Relaxed structures from a DFT study of N on C's site next to O on C's site in C (Fd-3m)

They can include metastable forms and reference structures, such as a clean host or a free molecule. Learned potentials proposed many of the starting structures, and made any amorphous part.

A periodic cell (C254NO, charge +1), relaxed in DD-r2SCAN (17.3% exact exchange):
256
Lattice="-7.0913 7.0913 7.0913 7.0913 -7.0913 7.0913 7.0913 7.0913 -7.0913" pbc="T T T"
C 7.093 7.088 -7.088
C 5.32 7.089 -5.318
C 4.433 6.204 -4.433
C 6.206 7.975 -4.431
C 4.43 9.749 -4.431
C 5.319 5.316 -3.547
C 7.092 7.087 -3.543
C 5.317 8.862 -3.544
C 2.662 2.657 -2.658
C 4.432 4.427 -2.664
C 7.98 4.43 -2.661
C 6.205 6.203 -2.66
C 4.43 7.976 -2.661
C 3.547 1.77 -1.771
C 10.641 1.778 -1.772
C 1.778 3.544 -1.769
C 5.319 3.543 -1.774
C 8.871 3.55 -1.779
C 3.545 5.309 -1.782
C 7.091 5.318 -1.773
C 5.314 7.087 -1.774
C 3.54 8.859 -1.777
C 2.66 0.884 -0.883
C 9.751 0.888 -0.89
C 0.896 2.659 -0.875
C 4.433 2.657 -0.887
C 7.983 2.658 -0.892
C 2.66 4.426 -0.888
C 6.205 4.431 -0.888
C 4.426 6.189 -0.902
C 7.973 6.206 -0.884
C 2.647 7.967 -0.903
C 6.192 7.976 -0.877
C 4.426 9.745 -0.885
C 2.657 11.512 -0.877
C 0.887 13.293 -0.884
C 3.547 -0.003 0.003
C 7.093 0.002 -0.003
C 10.638 0.003 -0.003
C 1.778 1.771 0.007
C 5.32 1.773 -0.002
C 8.866 1.775 -0.003
C 0.002 3.544 0.007
C 3.546 3.543 0
C 7.092 3.547 -0.003
C 1.767 5.308 -0.004
C 5.314 5.317 -0.003
C 8.86 5.321 0.003
C 3.534 7.059 -0.032
C 7.083 7.094 0.003
C 1.739 8.853 -0.032
C 5.288 8.863 0.014
C 3.543 10.608 0.014
C 1.774 12.403 0.003
C 2.66 -0.89 0.889
C 6.208 -0.883 0.889
C 9.752 -0.884 0.885
C 0.888 0.884 0.89
C 4.433 0.886 0.887
C 7.979 0.889 0.885
C 11.524 0.886 0.887
C -0.887 2.657 0.891
C 2.661 2.657 0.89
C 6.206 2.66 0.884
C 9.749 2.661 0.887
C 0.883 4.426 0.889
C 4.43 4.43 0.885
C 7.973 4.436 0.886
C 2.647 6.187 0.876
C 6.192 6.214 0.886
C 0.867 7.967 0.876
C 4.37 7.952 0.862
C 2.633 9.69 0.862
C 0.894 11.512 0.886
C -0.884 13.293 0.886
N 3.386 8.706 1.615
C 3.55 -1.773 1.779
C 7.11 -1.753 1.774
C 10.638 -1.772 1.771
C 1.774 -0.003 1.776
C 5.32 0.004 1.773
C 8.869 0.006 1.771
C 0 1.77 1.776
C 3.545 1.773 1.774
C 7.091 1.775 1.771
C 10.637 1.774 1.773
C -1.777 3.543 1.776
C 1.771 3.543 1.775
C 5.317 3.546 1.771
C 8.86 3.549 1.773
C -0.011 5.309 1.774
C 3.54 5.314 1.769
C 7.082 5.325 1.773
C 1.739 7.059 1.763
C 5.288 7.105 1.772
C -0.006 8.859 1.769
C 1.785 10.608 1.772
C 0.005 12.402 1.773
C 2.633 7.952 2.599
C 9.753 -2.659 2.658
C 6.241 -2.622 2.671
C 0.892 -0.893 2.659
C 4.435 -0.879 2.664
C 7.987 -0.876 2.66
C 2.658 0.886 2.662
C 6.204 0.89 2.658
C 9.752 0.889 2.658
C 0.884 2.657 2.662
C 4.43 2.66 2.659
C 7.975 2.662 2.658
C -0.893 4.427 2.661
C 2.656 4.43 2.659
C 6.201 4.435 2.658
C 9.746 4.434 2.66
C -2.662 6.204 2.662
C 0.869 6.189 2.655
C 4.426 6.206 2.655
C -0.89 7.976 2.659
C -2.66 9.749 2.659
C 0.886 9.745 2.655
C -0.885 11.521 2.658
C 8.869 -1.77 3.544
C 3.544 0.004 3.549
C 7.093 0.006 3.544
C 10.637 -0.001 3.543
C 1.769 1.773 3.549
C 5.315 1.776 3.544
C 8.862 1.774 3.543
C -0.004 3.543 3.548
C 3.542 3.546 3.546
C 7.088 3.548 3.544
C 10.633 3.545 3.547
C -1.776 5.316 3.548
C 1.768 5.317 3.543
C 5.314 5.321 3.543
C 8.859 5.321 3.548
C -3.547 7.089 3.549
C -0.003 7.087 3.543
C 3.543 7.105 3.517
C -1.774 8.862 3.546
C 1.785 8.863 3.517
C -3.544 10.634 3.544
C 0.001 10.634 3.543
C 3.564 -3.485 3.607
C 7.111 -3.536 3.556
C 1.779 -1.78 3.551
C 5.327 -1.752 3.556
C 7.987 -2.654 4.438
C 2.66 -0.883 4.437
C 6.209 -0.876 4.438
C 9.751 -0.889 4.427
C 0.882 0.886 4.437
C 4.429 0.89 4.433
C 7.974 0.888 4.427
C -0.89 2.657 4.435
C 2.655 2.66 4.435
C 6.198 2.661 4.427
C 9.747 2.659 4.43
C -2.662 4.429 4.435
C 0.883 4.431 4.434
C 4.429 4.435 4.43
C 7.975 4.433 4.432
C -4.434 6.202 4.437
C -0.889 6.203 4.434
C 2.657 6.214 4.421
C 6.201 6.208 4.43
C -2.66 7.975 4.435
C 0.894 7.976 4.421
C 4.424 8.001 4.417
C -0.885 9.749 4.43
C 2.681 9.744 4.417
C 6.241 -4.421 4.47
C 4.442 -2.622 4.47
C 7.11 -5.318 5.339
C 5.327 -3.536 5.34
C 3.545 -1.753 5.339
C 7.093 -1.77 5.322
C 1.768 0.002 5.322
C 5.315 0.007 5.322
C 8.858 -0.005 5.309
C -0.009 1.773 5.326
C 3.542 1.775 5.32
C 7.08 1.774 5.309
C -1.777 3.543 5.322
C 1.768 3.547 5.322
C 5.315 3.548 5.317
C 8.859 3.542 5.318
C -3.547 5.311 5.325
C -0.002 5.318 5.32
C 3.544 5.325 5.311
C 7.09 5.319 5.319
C -5.317 7.088 5.322
C -1.773 7.087 5.322
C 1.774 7.094 5.312
C 5.322 7.099 5.312
C 0.005 8.864 5.311
C 6.208 -6.203 6.209
C 4.435 -4.428 6.213
C 2.66 -2.655 6.209
C 6.209 -2.654 6.216
C 4.431 -0.876 6.216
C 7.974 -0.889 6.203
C 2.655 0.889 6.208
C 6.198 0.888 6.203
C 0.879 2.658 6.212
C 4.429 2.662 6.205
C 7.96 2.655 6.189
C -0.89 4.43 6.209
C 2.657 4.436 6.202
C 6.203 4.433 6.204
C -2.661 6.198 6.212
C 0.887 6.206 6.203
C 4.43 6.211 6.199
C -0.884 7.977 6.202
C 5.32 -5.319 7.096
C 3.544 -3.543 7.096
C 5.315 -1.77 7.098
C 3.542 0.006 7.098
C 7.08 -0.005 7.087
C 1.768 1.775 7.095
C 5.314 1.774 7.091
C 3.544 3.549 7.09
C 7.088 3.542 7.088
C -0.008 3.55 7.1
C -1.77 5.312 7.1
C 1.774 5.321 7.089
C 5.319 5.321 7.088
C 4.429 -2.659 7.982
C 2.655 -0.884 7.981
C 6.198 -0.889 7.98
C 0.881 0.888 7.98
C 4.429 0.889 7.981
C -0.903 2.652 8.002
C 2.658 2.661 7.978
C 6.201 2.659 7.976
C -2.667 4.417 8.002
C 0.889 4.436 7.98
C 4.431 4.434 7.975
C 3.542 -1.772 8.867
C 1.768 0.003 8.867
C 5.314 -0.001 8.866
C -0.001 1.778 8.87
C 3.544 1.774 8.866
C 1.775 3.548 8.864
C 5.318 3.545 8.863
C -1.713 3.606 8.885
C -0.903 0.91 9.744
C -4.41 4.417 9.744
C 0.879 -0.88 9.75
C 2.658 0.886 9.753
C 0.892 2.663 9.755
O -2.458 2.862 9.954
C -0.008 0.008 10.642
C 1.775 1.772 10.64
C -1.713 1.793 10.698
C 0.889 0.888 11.528

A periodic cell (C254NO, net moment 1 μB), relaxed in DD-r2SCAN (17.3% exact exchange):
256
Lattice="-7.0913 7.0913 7.0913 7.0913 -7.0913 7.0913 7.0913 7.0913 -7.0913" pbc="T T T"
C 6.205 4.447 -4.446
C 6.182 7.993 -4.424
C 7.092 3.557 -3.557
C 5.319 5.324 -3.554
C 3.546 3.545 -3.544
C 5.29 8.864 -3.526
C 2.662 2.653 -2.654
C 6.208 2.666 -2.666
C 9.748 2.662 -2.662
C 4.434 4.434 -2.663
C 7.978 4.446 -2.673
C 2.659 6.201 -2.658
C 6.207 6.212 -2.67
C 4.417 7.98 -2.649
C 7.093 1.777 -1.778
C 1.777 3.525 -1.753
C 5.325 3.55 -1.778
C 8.864 3.553 -1.781
C 3.547 5.317 -1.774
C 7.093 5.326 -1.781
C 1.772 7.088 -1.77
C 5.316 7.094 -1.775
C 3.536 8.864 -1.766
C 6.21 0.888 -0.889
C 11.524 2.649 -0.885
C 4.445 2.663 -0.889
C 7.978 2.664 -0.892
C 2.665 4.429 -0.881
C 6.209 4.437 -0.892
C 0.887 6.2 -0.883
C 4.433 6.206 -0.888
C 2.654 7.977 -0.882
C 0.884 9.75 -0.885
C 4.426 9.753 -0.883
C 0.891 2.617 -0.842
C 7.094 0 0.001
C 1.891 1.772 0.022
C 5.33 1.775 -0.002
C 8.862 1.774 -0.003
C 12.409 1.754 0.007
C 0.001 3.529 0.019
C 7.094 3.549 -0.004
C 10.634 3.543 0
C 3.572 3.562 0.002
C 1.773 5.315 0.002
C 5.325 5.325 -0.002
C 0 7.089 0.003
C 3.544 7.091 0
C 1.769 8.864 0.002
C 5.315 8.865 0.001
C 1.756 12.425 0.006
C 6.21 -0.89 0.889
O 1.275 0.945 0.946
C 4.452 0.887 0.888
C 7.978 0.886 0.886
C 11.514 0.884 0.885
C 2.711 2.686 0.891
C 6.212 2.661 0.884
C 9.747 2.659 0.885
C 0.887 4.427 0.891
C 4.446 4.442 0.885
C 7.978 4.434 0.884
C -0.889 6.203 0.888
C 2.658 6.203 0.886
C 6.207 6.208 0.884
C 0.884 7.977 0.887
C 4.43 7.978 0.886
C 2.656 9.753 0.887
C 0.884 11.529 0.882
C 0.002 12.435 1.741
C 7.093 -1.779 1.778
C 1.891 0.021 1.773
C 5.33 -0.003 1.776
C 8.862 -0.004 1.775
C 12.409 0.006 1.755
C 3.58 1.782 1.783
C 7.095 1.771 1.772
C 10.629 1.773 1.774
C 1.773 3.544 1.773
C 5.328 3.549 1.772
C 8.862 3.546 1.772
C -0.003 5.318 1.775
C 3.546 5.319 1.771
C 7.092 5.32 1.771
C -1.776 7.091 1.774
C 1.769 7.091 1.77
C 5.317 7.091 1.772
C -0.002 8.865 1.771
C 3.543 8.865 1.772
C 1.771 10.642 1.77
C -0.166 1.927 1.928
C 11.524 -0.886 2.65
C 0.891 -0.843 2.618
C 2.662 -2.655 2.654
C 6.208 -2.667 2.667
C 9.748 -2.663 2.663
C 4.445 -0.89 2.664
C 7.978 -0.893 2.665
C 2.711 0.891 2.687
C 6.212 0.884 2.662
C 9.747 0.885 2.66
C 0.869 2.677 2.678
C 4.449 2.663 2.664
C 7.977 2.656 2.657
C 11.508 2.663 2.664
C -0.894 4.439 2.664
C 2.658 4.431 2.66
C 6.207 4.431 2.656
C 9.745 4.435 2.661
C 0.884 6.205 2.658
C 4.427 6.204 2.655
C 7.975 6.205 2.659
C -0.886 7.979 2.657
C 2.653 7.978 2.654
C 6.202 7.976 2.66
C -2.659 9.751 2.659
C 0.885 9.755 2.655
C 3.546 -3.545 3.545
C 1.777 -1.754 3.526
C 0.001 0.018 3.529
C 10.634 -0.001 3.544
C 1.773 1.773 3.545
C 8.862 1.771 3.547
C 3.546 3.544 3.545
C 7.091 3.539 3.54
C 10.628 3.548 3.549
C -1.778 5.323 3.549
C 1.769 5.319 3.546
C 5.313 5.314 3.538
C 8.858 5.318 3.547
C -0.001 7.092 3.544
C 3.534 7.091 3.536
C 7.087 7.088 3.545
C -1.77 8.866 3.542
C 1.77 8.867 3.542
C 5.315 8.859 3.548
C 7.092 -3.558 3.558
C 5.325 -1.779 3.551
C 8.864 -1.782 3.553
C 3.572 0.001 3.563
C 7.094 -0.005 3.55
C 5.328 1.771 3.55
C -0.001 3.568 3.569
C -3.551 7.093 3.551
C 6.205 -4.447 4.448
C 4.434 -2.664 4.435
C 7.978 -2.674 4.446
C 2.665 -0.882 4.43
C 6.209 -0.893 4.438
C 0.887 0.89 4.428
C 4.446 0.884 4.443
C 7.978 0.883 4.435
C -0.894 2.663 4.44
C 2.658 2.659 4.432
C 6.207 2.655 4.432
C 9.745 2.66 4.436
C -2.664 4.434 4.435
C 0.882 4.443 4.444
C 4.428 4.429 4.43
C 7.972 4.42 4.421
C -4.442 6.204 4.442
C -0.886 6.207 4.433
C 2.652 6.204 4.428
C 6.193 6.197 4.42
C -2.652 7.978 4.428
C 0.885 7.98 4.429
C 4.412 7.973 4.417
C 5.319 -3.555 5.325
C 3.547 -1.775 5.318
C 7.093 -1.782 5.327
C 1.773 0.001 5.315
C 5.325 -0.003 5.326
C -0.003 1.774 5.319
C 3.546 1.77 5.32
C 7.092 1.77 5.321
C -1.778 3.548 5.324
C 1.769 3.545 5.32
C 5.313 3.538 5.315
C 8.858 3.546 5.318
C -3.549 5.321 5.321
C -0.001 5.324 5.325
C 3.533 5.313 5.314
C 7.083 5.293 5.294
C -5.336 7.096 5.335
C -1.767 7.092 5.316
C 1.769 7.092 5.317
C 5.281 7.086 5.29
C -3.529 8.862 5.311
C 3.539 8.862 5.315
C 2.659 -2.659 6.202
C 6.207 -2.671 6.213
C 0.887 -0.884 6.201
C 4.433 -0.889 6.207
C -0.889 0.888 6.204
C 2.658 0.885 6.204
C 6.207 0.884 6.209
C 0.884 2.657 6.206
C 4.427 2.654 6.205
C -4.442 4.441 6.205
C -0.886 4.432 6.208
C 2.652 4.427 6.205
C 6.193 4.419 6.198
C -2.648 6.202 6.203
C 0.885 6.207 6.208
C 4.41 6.195 6.196
C 7.919 6.193 6.194
C 6.173 7.922 6.191
C -4.398 7.974 6.197
C 2.654 7.977 6.203
N 6.905 6.93 6.931
C 1.772 -1.771 7.089
C 5.316 -1.776 7.095
C 0 0.002 7.09
C 3.544 -0.001 7.092
C 1.769 1.769 7.092
C 5.317 1.771 7.092
C -3.551 3.55 7.094
C -0.001 3.543 7.093
C 3.534 3.535 7.092
C 7.087 3.544 7.088
C -1.767 5.315 7.093
C 1.769 5.316 7.093
C 5.281 5.289 7.087
C -3.518 7.085 7.086
C 3.535 7.088 7.089
C 6.173 6.19 7.923
C 6.182 -4.425 7.994
C 4.417 -2.65 7.98
C 2.654 -0.883 7.978
C 0.884 0.886 7.978
C 4.43 0.885 7.979
C -0.886 2.656 7.98
C 2.653 2.653 7.979
C 6.202 2.659 7.977
C -2.652 4.427 7.979
C 0.885 4.428 7.981
C 4.412 4.416 7.974
C -4.398 6.196 7.975
C 2.654 6.202 7.978
C 5.29 -3.527 8.865
C 3.536 -1.767 8.865
C 1.769 0.001 8.865
C -0.002 1.77 8.866
C 3.543 1.771 8.866
C -1.77 3.541 8.866
C 1.77 3.541 8.868
C 5.315 3.547 8.86
C -3.529 5.31 8.863
C 3.539 5.314 8.863
C 4.426 -0.884 9.754
C 2.656 0.886 9.754
C -2.659 2.658 9.751
C 0.885 2.654 9.756
C 1.771 1.769 10.643
C 0.884 0.881 11.53
C 0.002 1.74 12.436

A periodic cell (C254NO, charge -1), relaxed in DD-r2SCAN (17.3% exact exchange):
256
Lattice="-7.0913 7.0913 7.0913 7.0913 -7.0913 7.0913 7.0913 7.0913 -7.0913" pbc="T T T"
C 6.201 6.205 -6.2
C 7.079 5.322 -5.316
C 5.316 7.094 -5.316
C 6.195 4.435 -4.428
C 9.699 4.453 -4.438
C 4.43 6.208 -4.428
C 7.963 6.213 -4.429
C 3.545 3.549 -3.542
C 7.075 3.548 -3.541
C 5.313 5.323 -3.54
C 8.837 5.331 -3.547
C 3.546 7.095 -3.541
C 7.083 7.097 -3.543
C 2.662 2.66 -2.656
C 6.195 2.662 -2.654
C 4.429 4.438 -2.652
C 7.959 4.436 -2.653
C 2.658 6.206 -2.654
C 6.197 6.212 -2.651
C 4.43 7.982 -2.652
C 2.659 9.75 -2.655
C 9.691 2.66 -2.634
C 3.547 1.774 -1.77
C 7.078 1.773 -1.766
C 1.777 3.546 -1.769
C 8.832 3.543 -1.754
C 5.312 3.551 -1.765
C 3.544 5.328 -1.762
C 7.081 5.324 -1.766
C 1.77 7.091 -1.77
C 5.316 7.102 -1.761
C 3.545 8.868 -1.765
C 1.772 10.635 -1.77
C 2.665 0.885 -0.88
C 6.2 0.888 -0.884
C 0.905 2.655 -0.871
C 4.43 2.662 -0.881
C 7.96 2.661 -0.875
C 11.522 2.655 -0.893
C 2.659 4.435 -0.882
C 6.198 4.44 -0.876
C 9.742 4.426 -0.889
C 4.429 6.221 -0.869
C 7.972 6.208 -0.881
C 2.652 7.984 -0.88
C 0.003 -0.003 0.008
C 3.549 -0.001 0.001
C 7.092 0.003 0.001
C 10.64 0 0
C 1.783 1.773 0.011
C 5.315 1.773 0.005
C 8.864 1.775 -0.002
C 3.546 3.549 0.005
C 7.081 3.547 0.009
C 10.635 3.542 -0.004
C 1.77 5.319 0.001
C 5.314 5.332 0.014
C 8.861 5.318 0
C 3.539 7.115 0.026
C 1.746 8.866 -0.011
C 1.772 12.408 0.003
C 6.211 -0.882 0.886
C 9.755 -0.882 0.886
C 0.89 0.885 0.892
C 4.432 0.884 0.89
C 7.982 0.889 0.886
C 11.524 0.888 0.887
C -0.887 2.657 0.886
C 2.664 2.659 0.894
C 6.2 2.661 0.892
C 9.75 2.659 0.885
C 0.883 4.43 0.886
C 4.43 4.438 0.893
C 7.974 4.433 0.889
C 2.651 6.208 0.893
C 6.202 6.224 0.904
C 0.868 7.972 0.883
C 4.425 8.03 0.936
C 2.608 9.757 0.867
C 0.867 11.527 0.883
C 10.637 -1.771 1.775
C 7.123 -1.749 1.781
C 1.772 -0.002 1.775
C 5.32 -0.003 1.772
C 8.876 0.011 1.775
C 0 1.773 1.775
C 3.547 1.772 1.777
C 7.091 1.773 1.774
C 10.639 1.776 1.774
C 1.772 3.546 1.774
C 5.317 3.547 1.777
C 8.864 3.545 1.774
C -0.01 5.31 1.772
C 3.543 5.324 1.777
C 7.092 5.322 1.779
C 1.741 7.073 1.776
C 5.313 7.122 1.807
C -0.016 8.861 1.771
C 3.404 8.879 1.791
C 1.735 10.646 1.765
C 9.752 -2.658 2.661
C 4.431 -0.898 2.656
C 7.998 -0.87 2.655
C -0.89 0.89 2.663
C 2.659 0.883 2.661
C 6.205 0.883 2.659
C 9.756 0.894 2.66
C -2.658 2.659 2.661
C 0.886 2.659 2.661
C 4.433 2.659 2.66
C 7.977 2.659 2.66
C -0.891 4.427 2.659
C 2.659 4.434 2.66
C 6.205 4.433 2.662
C 9.755 4.426 2.66
C 0.869 6.194 2.659
C 4.43 6.213 2.665
C -0.897 7.974 2.658
C 2.6 7.953 2.659
C 0.86 9.75 2.661
O 3.967 9.703 2.708
C 5.32 -1.797 3.523
C 8.866 -1.771 3.546
C 3.545 -0.007 3.543
C 7.094 -0.003 3.542
C -1.774 1.775 3.549
C 1.773 1.772 3.546
C 5.318 1.77 3.544
C 8.865 1.774 3.548
C -3.544 3.543 3.548
C 0 3.546 3.547
C 3.548 3.545 3.543
C 7.091 3.545 3.547
C -1.776 5.315 3.546
C 1.773 5.321 3.545
C 5.32 5.319 3.549
C -3.545 7.089 3.545
C -0.014 7.085 3.547
C 3.554 7.107 3.539
C -1.78 8.866 3.545
C 3.404 10.619 3.531
C 1.731 8.854 3.557
C 4.425 -2.708 4.381
C 7.975 -2.669 4.429
C 2.652 -0.892 4.427
C 6.2 -0.9 4.421
C 0.883 0.887 4.434
C 4.43 0.88 4.429
C 7.975 0.885 4.432
C -0.886 2.661 4.436
C 2.665 2.659 4.426
C 6.201 2.657 4.43
C -2.659 4.429 4.435
C 0.891 4.434 4.43
C 4.432 4.432 4.431
C 7.981 4.427 4.434
C -4.426 6.199 4.435
C -0.892 6.203 4.431
C 2.665 6.214 4.433
C 6.214 6.194 4.438
C -2.66 7.981 4.43
C 0.865 7.973 4.438
C 4.486 7.97 4.44
C 7.128 -5.321 5.348
C 5.313 -3.579 5.289
C 3.539 -1.798 5.296
C 7.088 -1.782 5.31
C 1.77 -0.002 5.32
C 5.316 -0.011 5.309
C 0.003 1.777 5.322
C 3.546 1.769 5.315
C 7.083 1.771 5.314
C -1.771 3.547 5.322
C 1.785 3.544 5.308
C 5.316 3.544 5.317
C -3.542 5.319 5.32
C 0.001 5.319 5.317
C 3.549 5.319 5.319
C 7.094 5.312 5.323
C -5.308 7.086 5.324
C -1.777 7.098 5.313
C 1.771 7.093 5.318
C 5.321 7.068 5.343
C 3.554 8.872 5.304
C 6.214 -6.21 6.217
C 6.202 -2.675 6.187
C 4.429 -0.903 6.189
C 7.972 -0.891 6.202
C -0.891 0.899 6.22
C 2.658 0.883 6.204
C 6.197 0.88 6.199
C -2.66 2.664 6.217
C 0.907 2.664 6.189
C 4.43 2.656 6.203
C 7.963 2.657 6.198
C -4.429 4.43 6.211
C -0.88 4.433 6.201
C 2.664 4.433 6.201
C 6.201 4.428 6.206
C -6.202 6.202 6.209
C -2.654 6.217 6.193
C 0.888 6.206 6.205
C 4.436 6.194 6.216
C 2.665 7.977 6.196
C 5.32 -5.321 7.092
C 7.092 -3.551 7.089
C 5.314 -1.786 7.079
C -0.003 0.009 7.101
C 3.544 -0.01 7.083
C 7.081 -0.006 7.086
C -1.771 1.797 7.116
C 1.775 1.773 7.091
C 5.313 1.768 7.087
C -3.544 3.546 7.104
C 0.032 3.539 7.069
C 3.546 3.544 7.09
C 7.079 3.544 7.088
C -1.778 5.337 7.074
C 1.779 5.32 7.09
C 5.316 5.312 7.098
C 4.43 -2.665 7.973
C 2.659 -0.89 7.976
C 6.198 -0.896 7.971
C 0.883 0.891 7.988
C 4.429 0.88 7.973
C -0.868 2.697 7.978
C 2.661 2.658 7.977
C 6.195 2.656 7.976
C -2.621 4.434 7.976
C 0.9 4.437 7.974
C 4.43 4.43 7.981
C -4.429 6.199 7.98
C -1.608 3.686 8.724
C 5.317 -3.549 8.863
C 3.546 -1.777 8.862
C 1.777 -0.003 8.865
C 5.312 -0.007 8.86
C -0.003 1.785 8.878
C 3.545 1.77 8.862
C 1.779 3.547 8.864
C 5.312 3.545 8.866
C -3.544 5.307 8.864
C 4.43 -0.891 9.749
C -0.868 4.433 9.713
C 0.905 -0.901 9.756
C -0.855 0.877 9.804
C 2.662 0.884 9.751
C 0.892 2.659 9.751
C 4.429 2.66 9.751
C 1.783 -1.783 10.638
C 0.036 -0.028 10.64
C 1.781 1.771 10.639
C -0.003 3.532 10.626
N -1.573 1.602 10.808
C 0.907 0.878 11.533
C -0.855 2.607 11.533
